Relaxed structures: I-42d CdSiAs2(110) on I4/mcm AgAuF4(110)

1 cell of CdSiAs2(110) on 1 of AgAuF4(110), with [1-11] along [1-11]; the film is strained by −1.1% and −4.7% in the plane and +2.0% along its normal. The learned potential PET-MAD placed the film on the substrate, for up to three pairs of terminations. DFT then relaxed up to 6 Å on each side of the interface, with the rest of the substrate held and the rest of the film rigid, and the same atoms of each slab alone.

The interface (12 Ag, 22 As, 12 Au, 11 Cd, 48 F and 11 Si atoms), relaxed in r2SCAN+rVV10:
116
Lattice="6.7072 0 0 -1.9926 6.4043 0 0 0 60.48" pbc="T T F"
Ag 4.521 1.568 6.973
F 2.365 0.949 7.144
F -0.034 2.221 7.152
Au 1.173 1.593 8.558
F 5.193 0.291 8.85
F 3.889 2.894 8.823
F 1.647 4.414 8.813
Au 3.541 4.793 8.831
F -1.272 5.17 8.822
F 2.337 0.911 9.969
F 0.031 2.292 9.978
Ag 0.188 4.803 10.691
Ag 4.532 1.603 10.82
F 4.665 3.996 11.416
F 2.409 5.611 11.416
F 5.947 1.302 12.787
Au 1.179 1.601 12.787
F 3.117 1.901 12.787
F 0.889 3.541 12.787
Au 3.536 4.803 12.787
F -0.524 6.065 12.787
F 4.65 3.983 14.178
F 2.422 5.624 14.178
Ag 4.532 1.601 14.775
Ag 0.182 4.803 14.775
F 2.293 0.781 15.373
F 0.064 2.421 15.373
F 5.239 0.339 16.763
Au 1.179 1.601 16.763
F 3.826 2.863 16.763
F 1.597 4.504 16.763
Au 3.536 4.803 16.763
F -1.233 5.103 16.763
F 2.293 0.781 18.154
F 0.064 2.421 18.154
Ag 4.532 1.601 18.752
Ag 0.182 4.803 18.752
F 4.65 3.983 19.349
F 2.422 5.624 19.349
F 5.947 1.302 20.74
Au 1.179 1.601 20.74
F 3.117 1.901 20.74
F 0.889 3.541 20.74
Au 3.536 4.803 20.74
F -0.524 6.065 20.74
F 4.65 3.983 22.13
F 2.422 5.624 22.13
Ag 4.532 1.601 22.728
Ag 0.182 4.803 22.728
F 2.293 0.781 23.325
F 0.064 2.421 23.325
F 5.239 0.339 24.716
Au 1.179 1.601 24.716
F 3.826 2.863 24.716
F 1.597 4.504 24.716
Au 3.536 4.803 24.716
F -1.233 5.103 24.716
F 0.031 2.434 26.05
F 2.313 0.795 26.091
Ag 4.624 1.538 26.746
Ag 0.174 4.838 26.718
F 2.413 5.534 27.423
F 4.816 4.247 27.89
F 1.114 3.347 28.282
F 6.274 1.073 28.45
Au 1.467 1.445 28.574
F 3.356 1.871 28.705
F -0.165 5.99 29.009
Au 3.428 4.888 29.122
Ag 0.173 3.389 30.447
F 1.975 5.333 30.411
F 4.919 1.319 30.767
As 4.675 4.54 31.159
Cd 0.183 5.924 31.648
As 1.992 2.053 31.775
Si 4.329 2.365 31.831
Cd 3.564 5.474 33.498
As 5.479 1.683 33.756
Si 0.975 2.465 33.832
As 1.023 4.802 33.942
As 2.008 1.612 35.751
Si 0.079 5.699 35.904
Cd 4.423 2.493 35.981
As 4.54 5.066 36.022
As 1.202 5.029 37.856
Cd 1.084 2.457 38.034
Si 3.423 5.671 38.03
As 5.372 1.576 38.21
As 4.371 4.776 39.982
Si 4.418 2.467 40.158
Cd 0.084 5.655 40.164
As 2.199 1.821 40.338
As 5.552 1.827 42.111
Si 1.066 2.469 42.286
Cd 3.441 5.659 42.289
As 1.022 4.778 42.466
As 2.014 1.574 44.237
Cd 4.434 2.453 44.419
Si 0.068 5.669 44.413
As 4.556 5.023 44.593
As 1.202 5.029 46.367
Cd 1.084 2.457 46.544
Si 3.423 5.671 46.541
As 5.372 1.576 46.721
As 4.367 4.794 48.528
Si 4.388 2.471 48.638
Cd 0.091 5.682 48.639
As 2.162 1.853 48.852
As 5.556 1.769 50.531
Si 1.031 2.533 50.824
As 1.043 4.873 50.962
Cd 3.565 5.606 50.976
Cd 4.132 2.667 52.484
Si -0.468 5.813 52.464
As 1.727 1.685 52.906
As 4.432 5.02 53.494

The strained slab of I-42d CdSiAs2(110) alone (22 As, 11 Cd and 11 Si atoms), relaxed in r2SCAN+rVV10:
44
Lattice="6.7072 0 0 -1.9926 6.4043 0 0 0 35.84" pbc="T T F"
As 4.357 4.88 6.687
As 2.032 2.08 7.306
Cd -0.185 5.885 7.686
Si 4.152 2.934 7.766
As 5.505 1.75 9.242
Cd 3.552 5.521 9.206
Si 1.023 2.478 9.387
As 1.087 4.793 9.659
As 2.003 1.606 11.349
Cd 4.444 2.437 11.566
Si 0.083 5.699 11.566
As 4.561 5.032 11.668
As 1.226 5.023 13.486
Cd 1.108 2.451 13.664
Si 3.447 5.665 13.661
As 5.396 1.57 13.841
As 4.394 4.77 15.612
Si 4.442 2.461 15.788
Cd 0.108 5.649 15.794
As 2.223 1.815 15.968
As 5.576 1.821 17.742
Si 1.089 2.463 17.916
Cd 3.465 5.653 17.919
As 1.046 4.772 18.096
As 2.037 1.568 19.868
Cd 4.458 2.447 20.05
Si 0.092 5.663 20.044
As 4.58 5.017 20.224
As 1.226 5.023 21.997
Cd 1.108 2.451 22.175
Si 3.447 5.665 22.172
As 5.396 1.57 22.352
As 4.391 4.788 24.158
Si 4.412 2.465 24.268
Cd 0.115 5.676 24.27
As 2.186 1.847 24.483
As 5.58 1.763 26.162
Si 1.054 2.527 26.454
As 1.067 4.867 26.593
Cd 3.589 5.6 26.606
Cd 4.155 2.66 28.114
Si -0.444 5.807 28.094
As 1.751 1.679 28.536
As 4.455 5.014 29.124
